Relaxed surfaces of Lu2MgHfO6 (P21/c)

Miller indices refer to the conventional cell with roughly a = 5.3 Å, b = 5.6 Å, c = 9.4 Å, beta = 122.9°. A slab's termination, or an adsorbate's site, needn't be the most stable one. Unless it was free, the lattice is the bulk crystal's, which may come from another functional.

A (111) slab (8 Hf, 16 Lu, 8 Mg and 48 O atoms), relaxed in r2SCAN with the first 34 atoms held:
80
Lattice="7.7174 0 0 -0.544 10.947 0 0 0 25.9042" pbc="T T F"
O 7.292 6.516 10.756
O 1.729 8.368 10.865
Lu 1.7 5.907 11.28
O 2.011 2.228 11.429
Lu 5.365 5.825 11.484
Lu 2.489 0.095 11.634
Hf 0.068 2.96 11.559
Mg 3.927 2.96 11.559
Hf -0.204 8.434 11.559
Mg 3.655 8.434 11.559
O 5.842 3.692 11.689
Lu 6.153 0.013 11.839
O 5.581 8.5 12.253
O 0.017 10.352 12.362
O 3.345 6.65 12.53
O 4.484 1.267 12.568
O 0.8 4.544 12.713
O 2.855 9.662 13.192
O 7.432 1.991 13.336
O 0.31 7.556 13.374
O 3.638 3.853 13.542
O 5.792 5.706 13.651
Lu 5.763 3.245 14.065
O 5.53 10.513 14.215
Mg 0.272 0.298 14.345
Hf 4.131 0.298 14.345
Lu 1.71 3.163 14.27
Mg 0 5.772 14.345
Hf 3.859 5.772 14.345
Lu 6.008 8.38 14.42
O 2.188 1.03 14.475
Lu 1.955 8.298 14.625
O 1.926 5.837 15.039
O 4.08 7.69 15.148
O 2.881 4.038 7.706
O 7.26 7.522 7.837
O 0.227 1.953 7.932
O 3.216 9.069 7.966
O 5.434 10.693 8.136
Lu 5.541 8.501 8.499
O 5.689 4.883 8.601
Lu 1.33 8.396 8.719
Lu 6.235 2.802 8.808
Hf 3.69 5.418 8.753
Mg -0.218 5.776 8.823
Hf 3.58 10.887 8.798
Mg 0.032 0.246 8.914
Lu 1.976 2.617 8.901
O 1.831 6.341 9.031
O 4.221 1.958 9.206
O 2.065 0.131 9.309
O 0.395 3.96 9.793
O 7.021 9.376 9.814
O 4.516 7.175 9.861
O 6.968 1.405 10.451
O 3.437 4.641 10.551
O 3.917 10.239 10.636
O 7.455 3.966 15.269
O 0.218 9.564 15.353
O 4.949 1.853 15.454
O 6.857 7.031 16.043
O 4.351 4.829 16.09
O 3.26 10.245 16.111
O 2.134 3.127 16.595
O -0.022 1.3 16.698
O 1.824 7.865 16.873
Lu 2.223 0.642 17.003
Mg 4.167 3.012 16.99
Lu 5.681 0.456 17.097
Hf 0.075 3.318 17.107
Mg 3.873 8.429 17.082
Lu 2.325 5.809 17.185
Hf -0.035 8.787 17.151
O 5.684 9.322 17.303
Lu 5.831 5.704 17.405
O 5.938 3.512 17.768
O 0.439 5.137 17.938
O 3.972 1.306 17.972
O 4.112 6.683 18.067
O 0.774 10.168 18.198

A (11-3) slab (8 Hf, 16 Lu, 8 Mg and 48 O atoms), relaxed in r2SCAN with the first 32 atoms held:
80
Lattice="7.7174 0 0 0.2721 11.1471 0 0 0 26.5517" pbc="T T F"
O 2.324 5.576 11.18
Lu 2.244 7.94 11.69
Lu 5.909 8.143 11.778
O 2.198 0.549 11.861
Mg 0.408 5.427 11.908
Hf 4.267 5.427 11.908
Mg 0.544 11.001 11.908
Hf 4.403 11.001 11.908
Lu 2.625 2.712 12.038
O 6.336 10.305 11.955
Lu 6.289 2.914 12.126
O 6.21 5.278 12.636
O 0.697 3.421 12.748
O 4.645 1.644 12.834
O 3.913 7.178 12.924
O 1.344 9.336 13.092
O 3.535 4.232 13.46
O 0.966 6.39 13.627
O 7.679 0.777 13.717
O 4.182 10.147 13.804
O 6.386 8.29 13.915
Lu 6.307 10.654 14.426
Lu 2.254 10.856 14.514
Hf 0.476 2.567 14.644
Mg 4.335 2.567 14.644
O 6.261 3.263 14.597
Hf 0.612 8.141 14.644
Mg 4.471 8.141 14.644
O 2.409 1.872 14.691
Lu 6.688 5.425 14.774
Lu 2.635 5.628 14.862
O 2.555 7.992 15.372
O 0.854 4.088 7.81
O 0.43 0.825 8.293
O 7.506 6.563 8.276
O 3.91 4.793 8.448
O 5.94 2.772 8.563
Lu 6.011 5.125 8.893
Lu 2.005 5.451 8.915
Hf 0.182 2.754 8.995
O 2.319 7.732 9.144
O 6.12 9.084 9.11
Mg 4.091 2.896 9.19
Hf 0.249 8.18 9.221
Mg 4.294 8.169 9.327
Lu 6.368 0.102 9.398
Lu 2.056 0.34 9.593
O 4.247 0.563 9.853
O 2.181 2.495 9.85
O 0.859 10.009 10.141
O 7.403 4.31 10.348
O 5.069 6.618 10.337
O 7.237 1.439 10.824
O 4.517 3.617 11.002
O 7.836 7.42 11.045
O 3.919 9.17 11.007
O 0.96 4.397 15.544
O 4.76 6.148 15.507
O 0.362 9.951 15.55
O 5.087 0.982 15.728
O 7.527 6.95 16.215
O 5.194 9.258 16.203
O 4.02 3.559 16.411
O 0.36 1.858 16.698
O 2.698 11.072 16.702
Lu 2.551 2.081 16.958
Lu 5.956 2.319 17.154
Mg 0.585 5.399 17.225
Hf 4.63 5.388 17.33
O 6.476 4.484 17.442
O 2.56 5.836 17.407
Mg 0.787 10.672 17.361
Lu 2.873 8.117 17.637
Hf 4.697 10.814 17.557
Lu 6.585 8.443 17.658
O 6.656 10.796 17.988
O 0.969 8.775 18.104
O 4.177 1.596 18.258
O 5.09 7.005 18.276
O 4.025 9.48 18.742

A (110) slab (6 Hf, 12 Lu, 6 Mg and 36 O atoms), relaxed in r2SCAN with the first 23 atoms held:
60
Lattice="7.7174 0 0 3.5187 8.7406 0 0 0 25.5835" pbc="T T F"
Lu 6.144 4.413 10.985
O 5.928 1.633 11.109
Lu 2.091 4.401 11.206
O 8.139 5.822 11.497
O 7.292 8.583 11.596
Hf 3.995 1.917 11.746
Mg 7.853 1.917 11.746
O 4.216 3.991 11.896
O 3.369 6.753 11.995
Lu 9.418 8.174 12.286
O 2.062 2.201 12.383
Lu 5.365 8.161 12.507
O 7.053 3.601 12.902
O 7.543 0.536 13.235
O 5.842 6.205 13.38
Mg 3.927 5.47 13.491
Hf 7.785 5.47 13.491
O 2.011 4.734 13.601
O 4.509 1.663 13.746
O 8.517 7.338 14.079
Lu 2.489 2.778 14.474
O 5.792 8.738 14.598
Lu 6.153 2.765 14.695
O 7.345 5.042 7.197
O 1.909 2.892 7.782
Lu 6.172 6.616 7.804
O 7.306 1.452 8.052
O 4.361 7.647 8.057
Hf 7.711 3.402 8.199
O 7.194 8.346 8.405
Mg 3.586 3.599 8.582
Lu 1.772 0.892 8.707
O 5.597 3.461 8.885
Lu 5.471 1.082 9.042
O 3.019 5.204 9.492
O 3.446 2.01 9.773
O 5.836 6.308 9.937
Hf 3.64 7.084 9.86
O 9.504 7.881 9.977
O 8.087 3.431 10.219
Mg 7.604 7.27 10.183
O 0.947 0.2 10.589
Mg 4.17 0.208 15.008
O 4.414 4.13 15.015
O 3.727 6.918 14.994
Hf 0.252 0.211 15.28
O 6.033 0.784 15.416
O 8.348 2.281 15.474
O 7.415 5.062 15.498
Lu 5.955 6.619 15.874
Lu 9.59 6.57 16.105
O 3.726 1.935 16.529
O 7.798 7.754 16.709
Mg 8.022 3.708 16.816
O 2.17 4.526 16.943
Hf 4.186 3.949 16.958
O 10.711 8.271 17.147
O 6.134 2.954 17.21
Lu 5.469 0.825 17.398
O 5.053 5.628 17.423

A (11-1) slab (6 Hf, 12 Lu, 6 Mg and 36 O atoms), relaxed in r2SCAN:
60
Lattice="7.7174 0 0 -0.136 7.9155 0 0 0 26.8364" pbc="T T F"
O 0.181 7.141 7.573
O 0.426 4.469 7.684
Lu 6.398 5.538 7.949
O 4.084 5.403 8.115
Lu 1.896 5.854 8.138
Hf 0.1 0.179 9.325
O 5.892 0.653 9.255
O 5.961 3.627 9.298
O 0.925 1.956 9.411
Mg 0.239 3.767 9.523
Mg 4.042 0.29 9.693
Hf 4.073 4.016 9.671
O 2.11 7.356 9.774
O 7.077 6.059 9.875
O 2.084 4.605 9.989
O 3.737 2.142 10.332
Lu 5.989 1.992 11.125
Lu 1.788 2.068 11.391
O 4.449 4.816 11.434
O 7.564 0.504 11.482
O 7.616 3.383 11.536
O 4.433 7.5 11.475
Lu 2.458 6.091 11.615
Lu 6.224 6.194 11.806
O 0.571 6.031 12.657
O 2.315 0.669 12.971
O 2.282 3.516 13.037
O 5.005 2.077 13.1
Mg 0.408 0.14 13.418
Hf 4.267 0.14 13.418
Hf 0.34 4.097 13.418
Mg 4.199 4.097 13.418
O 3.393 6.118 13.737
O 6.116 4.679 13.799
O 6.082 7.526 13.865
O 0.109 2.164 14.179
Lu 2.174 2 15.03
Lu 5.94 2.104 15.222
O 0.782 4.812 15.3
O 3.965 0.695 15.361
O 3.949 3.379 15.402
Lu 6.609 6.127 15.446
O 0.834 7.691 15.355
Lu 2.409 6.203 15.711
O 4.661 6.053 16.505
O 6.313 3.59 16.848
O 1.321 2.136 16.961
O 6.288 0.839 17.063
Mg 4.356 7.905 17.144
Hf 4.324 4.178 17.165
Mg 0.441 4.428 17.313
O 7.473 6.239 17.425
Hf 0.716 0.1 17.512
O 2.437 4.568 17.538
O 2.505 7.542 17.582
Lu 6.502 2.341 18.698
O 4.314 2.792 18.722
Lu 1.999 2.656 18.888
O 0.254 3.726 19.153
O 0.499 1.054 19.264

A (001) slab (8 Hf, 16 Lu, 8 Mg and 48 O atoms), relaxed in r2SCAN with the first 36 atoms held:
80
Lattice="5.3108 0 0 0 11.1989 0 0 0 31.0684" pbc="T T F"
Hf 0.296 0 12.196
Mg 2.952 2.8 12.196
Hf 0.296 5.599 12.196
Mg 2.952 8.399 12.196
O 1.958 4.511 12.723
O 1.958 10.111 12.723
O 1.335 1.693 12.815
O 1.335 7.293 12.815
Lu 2.86 0.356 14.133
O 4.915 5.247 14.138
Lu 2.86 5.956 14.133
O 4.915 10.847 14.138
O 3.743 2.448 14.211
Lu 0.487 3.156 14.216
O 3.743 8.047 14.211
Lu 0.487 8.755 14.216
O 2.012 4.493 15.534
O 2.012 10.093 15.534
O 1.389 1.711 15.626
O 1.389 7.311 15.626
Mg 0.395 0 16.153
Hf 3.051 2.8 16.153
Mg 0.395 5.599 16.153
Hf 3.051 8.399 16.153
O 4.712 3.888 16.68
O 4.712 9.488 16.68
O 4.089 1.106 16.772
O 4.089 6.706 16.772
Lu 0.303 2.444 18.091
O 2.358 3.152 18.095
Lu 0.303 8.043 18.091
O 2.358 8.751 18.095
O 1.187 0.352 18.168
Lu 3.241 5.243 18.173
O 1.187 5.951 18.168
Lu 3.241 10.843 18.173
O 1.207 1.613 7.791
O 1.02 7.665 7.949
O 2.036 4.664 7.998
Mg 0.072 0.152 8.347
Hf 2.659 2.821 8.278
Mg 0.376 5.567 8.367
Hf 2.822 8.195 8.38
O 4.143 9.743 8.548
O 4.483 3.958 8.832
O 3.898 1.248 8.941
O 3.985 6.749 8.877
Lu 0.03 2.488 10.14
Lu 0.122 8.037 10.115
O 0.951 0.244 10.217
O 2.14 3.072 10.212
Lu 3.06 5.165 10.162
O 2.199 8.753 10.162
O 1.025 6.016 10.29
Lu 3.058 10.907 10.268
O 4.553 9.529 11.501
O 4.557 3.912 11.594
O 3.968 6.706 11.615
O 3.947 1.093 11.703
O 4.721 9.514 19.388
O 4.158 1.147 19.502
O 4.957 3.794 19.703
O 4.218 6.639 19.674
Mg 3.014 2.725 20.123
Hf 0.44 11.166 20.082
Hf 0.706 5.653 20.17
Mg 3.23 8.495 20.245
O 2.402 4.638 20.451
O 2.098 10.098 20.658
O 1.445 1.639 20.781
O 1.648 7.299 20.954
Lu 0.153 3.037 21.753
Lu 3.424 6.141 21.822
O 4.941 10.791 21.888
O 5.295 5.137 22.06
O 4.133 8.008 22.111
Lu 2.971 0.257 22.19
O 3.623 2.394 22.166
Lu 0.769 9.021 22.304
O 1.966 10.224 23.461

A (111) slab (12 Hf, 24 Lu, 12 Mg and 72 O atoms), relaxed in r2SCAN with the first 42 atoms held:
120
Lattice="7.7174 0 0 -0.544 10.947 0 0 0 31.4757" pbc="T T F"
O 0.8 4.544 12.713
O 2.855 9.662 13.192
O 7.432 1.991 13.336
O 0.31 7.556 13.374
O 3.638 3.853 13.542
O 5.792 5.706 13.651
Lu 5.763 3.245 14.065
O 5.53 10.513 14.215
Mg 0.272 0.298 14.345
Hf 4.131 0.298 14.345
Lu 1.71 3.163 14.27
Mg 0 5.772 14.345
Hf 3.859 5.772 14.345
Lu 6.008 8.38 14.42
O 2.188 1.03 14.475
Lu 1.955 8.298 14.625
O 1.926 5.837 15.039
O 4.08 7.69 15.148
O 7.407 3.988 15.316
O 0.286 9.552 15.354
O 4.863 1.882 15.498
O 6.917 6.999 15.977
O 3.233 10.276 16.122
O 4.373 4.893 16.16
O -0.017 1.191 16.328
O 2.137 3.044 16.437
Lu 2.108 0.583 16.851
O 1.875 7.851 17.001
Lu 5.773 0.501 17.056
Hf 0.204 3.109 17.131
Mg 4.063 3.109 17.131
Hf -0.068 8.583 17.131
Mg 3.791 8.583 17.131
Lu 2.353 5.718 17.206
O 5.706 9.315 17.26
Lu 6.017 5.636 17.41
O 5.989 3.175 17.825
O 0.425 5.028 17.934
O 3.753 1.325 18.102
O 4.348 6.89 18.139
O 0.664 10.166 18.284
O 3.263 4.337 18.763
O 2.837 4.09 7.68
O 7.297 7.512 7.844
O 0.228 1.945 7.94
O 3.247 9.01 7.946
O 5.476 10.627 8.096
Lu 5.573 8.472 8.503
O 5.686 4.897 8.637
Hf 3.679 5.427 8.741
Lu 1.338 8.432 8.736
Hf 3.618 10.843 8.738
Lu 6.23 2.795 8.798
Mg -0.196 5.777 8.831
Mg 0.031 0.233 8.917
Lu 2.001 2.608 8.864
O 4.22 1.921 8.969
O 1.842 6.367 9.067
O 2.082 0.033 9.248
O 0.407 3.98 9.79
O 7.039 9.362 9.826
O 4.513 7.173 9.882
O 6.941 1.404 10.448
O 3.43 4.611 10.528
O 3.95 10.236 10.602
O 7.3 6.535 10.787
O 1.745 8.404 10.915
O 2.018 2.163 11.297
Lu 1.713 5.911 11.257
Lu 5.362 5.804 11.443
Lu 2.488 0.022 11.544
Hf 0.08 2.973 11.537
Mg 3.689 8.392 11.515
Mg 3.87 2.978 11.642
Hf -0.196 8.439 11.587
O 5.827 3.666 11.695
Lu 6.159 0.003 11.887
O 5.578 8.532 12.262
O 0.026 10.371 12.379
O 4.459 1.262 12.549
O 3.371 6.623 12.507
O 7.321 7.619 18.927
O 0.692 2.258 18.968
O 3.492 9.457 19.097
O 6.202 0.349 19.214
Lu 5.622 8.878 19.589
O 5.954 5.215 19.781
Mg 0.192 5.903 19.834
Hf 4.259 0.442 19.889
Hf 3.983 5.908 19.939
Lu 1.575 8.859 19.932
Mg 0.374 0.489 19.96
Lu 6.418 3.077 20.033
Lu 2.35 2.97 20.218
O 2.045 6.718 20.179
O 2.318 0.477 20.56
O 4.481 2.346 20.689
O 0.633 4.27 20.948
O -0.431 9.592 20.874
O 4.839 7.477 21.027
O 7.267 1.708 21.594
O 3.656 4.901 21.686
O 4.197 10.466 21.65
O 1.981 8.848 22.227
O 2.221 2.514 22.409
O -0.157 6.96 22.506
Mg 4.259 3.104 22.645
Lu 2.062 6.273 22.612
Mg 4.032 8.648 22.558
Lu 2.725 0.449 22.74
Hf 0.383 3.454 22.734
Lu 5.551 6.086 22.677
Hf -0.1 8.985 22.737
O 6.094 3.984 22.839
Lu 6.207 0.409 22.973
O 5.76 9.201 23.38
O 3.834 6.936 23.536
O 0.272 10.818 23.53
O 4.483 1.369 23.632
O 1.226 4.791 23.795
